Relaxed structures from a DFT study of the etch step (*O)Si(OH)3 + HF(g) → *OH + SiF(OH)3(g) (HF breaking the last Si-O back bond; once the site has reacted with 1 H2O) on α-quartz SiO2(0001) with 9.7 geminal silanols per nm²

They can include metastable forms, forms that only their symmetry keeps from distorting, and reference structures, such as a clean host or a free molecule. Many lattices were held, and may come from another functional. Learned potentials proposed many of the starting structures, and made any amorphous part.

A slab (28 H, 82 O and 34 Si atoms), relaxed in r2SCAN+rVV10 with the first 56 atoms held:
144
Lattice="12.8783 0 0 -6.4392 11.153 0 0 0 25" pbc="T T F"
O 4.898 0.035 6
H 0.004 0.703 6.009
O 0.299 1.628 6
H 8.283 2.296 6.009
O 8.578 3.222 6
H 3.683 3.89 6.009
O 3.978 4.815 6
H -0.916 5.483 6.009
O -0.621 6.408 6
H 7.363 7.076 6.009
O 7.658 8.001 6
H 2.764 8.669 6.009
O 3.058 9.595 6
H -1.836 10.263 6.009
H 6.634 0.006 6.192
H 2.035 1.599 6.192
H 10.314 3.192 6.192
H 5.714 4.786 6.192
H 1.115 6.379 6.192
H -3.484 7.972 6.192
H 4.794 9.565 6.192
O 7.541 0.274 6.441
O 2.942 1.867 6.441
O -1.658 3.46 6.441
O 6.621 5.054 6.441
O 2.022 6.647 6.441
O -2.578 8.24 6.441
O 5.701 9.833 6.441
Si 4.106 0.968 7.098
Si -0.493 2.562 7.098
Si 7.786 4.155 7.098
Si 3.186 5.748 7.098
Si -1.413 7.342 7.098
Si 6.866 8.935 7.098
Si 2.267 10.528 7.098
O 9.677 0.514 7.697
O 5.077 2.107 7.697
O 0.478 3.7 7.697
O 8.757 5.293 7.697
O 4.157 6.887 7.697
O -0.442 8.48 7.697
O -5.042 10.073 7.697
O -0.869 1.538 8.291
O 7.41 3.131 8.291
O 2.81 4.724 8.291
O -1.789 6.317 8.291
O 6.49 7.911 8.291
O 1.891 9.504 8.291
O -2.709 11.097 8.291
Si 10.744 0.739 8.89
Si 6.144 2.333 8.89
Si 1.545 3.926 8.89
Si -3.054 5.519 8.89
Si 5.224 7.113 8.89
Si 0.625 8.706 8.89
Si -3.974 10.299 8.89
O 6.655 0.914 9.459
O 2.041 2.53 9.544
O 10.296 4.103 9.495
O 5.696 5.688 9.475
O 1.095 7.292 9.5
O -3.5 8.877 9.471
O 4.778 10.467 9.472
O 10.049 1.571 10.089
O 5.478 3.159 10.11
O 0.849 4.77 10.082
O 9.134 6.369 10.094
O 4.519 7.937 10.085
O -0.055 9.542 10.091
O -4.655 11.14 10.083
Si 1.732 1.461 10.728
Si 10.006 3.063 10.699
Si 5.432 4.663 10.694
Si 0.819 6.252 10.705
Si -3.789 7.869 10.701
Si 4.469 9.436 10.679
Si -0.093 11.044 10.666
O 4.873 0.127 11.272
O 0.253 1.682 11.334
O 2.994 9.672 11.304
O 8.548 3.283 11.36
O 3.974 4.854 11.367
O -0.626 6.459 11.4
O 7.671 8.146 11.414
O 7.434 0.118 11.843
O -1.749 3.282 11.837
O 6.57 4.927 11.812
O 1.961 6.474 11.833
O -2.623 8.114 11.8
O 5.556 9.656 11.838
O 2.834 1.626 11.916
Si 4.173 0.936 12.479
Si -0.447 2.583 12.476
Si 7.864 4.235 12.478
Si 3.271 5.791 12.48
Si -1.351 7.415 12.483
Si 6.909 9.088 12.511
Si 2.328 10.596 12.45
O 9.814 0.548 12.964
O 0.626 3.695 12.953
O 8.952 5.303 12.997
O 4.328 6.886 12.995
O -0.281 8.528 12.98
O -5.127 10.371 12.967
O 5.209 2.033 13.054
H -4.245 10.345 13.376
O -2.662 11.065 13.699
O -0.864 1.736 13.788
O 7.377 3.391 13.769
O 2.812 4.937 13.783
O -1.82 6.642 13.818
O 6.494 8.181 13.787
O 1.913 9.717 13.753
H -1.954 10.528 14.086
Si 1.521 4.08 14.239
Si 10.722 0.882 14.278
Si 6.153 2.483 14.29
Si -3.014 5.647 14.304
Si 5.267 7.261 14.271
Si 0.665 8.833 14.252
O -2.142 4.406 14.891
O 6.938 1.277 15.041
O 2.207 2.803 14.989
O 6.013 6.003 14.966
H 10.321 3.543 15.122
H 0.918 6.684 15.137
O 1.291 7.596 15.068
O 4.857 10.778 15.074
H 6.561 0.399 15.229
O 9.837 1.895 15.221
H 1.666 2.035 15.198
H -0.369 4.8 15.186
O 0.594 5.003 15.221
H 5.587 5.151 15.18
O -0.263 9.792 15.247
H 4.503 9.874 15.157
H 8.882 1.711 15.259
H 4.272 3.191 15.274
O 5.225 3.378 15.299
H 7.979 6.309 15.309
H 3.37 7.881 15.291
O 4.313 8.111 15.299
O 8.943 6.346 15.426
H -0.486 9.419 16.106
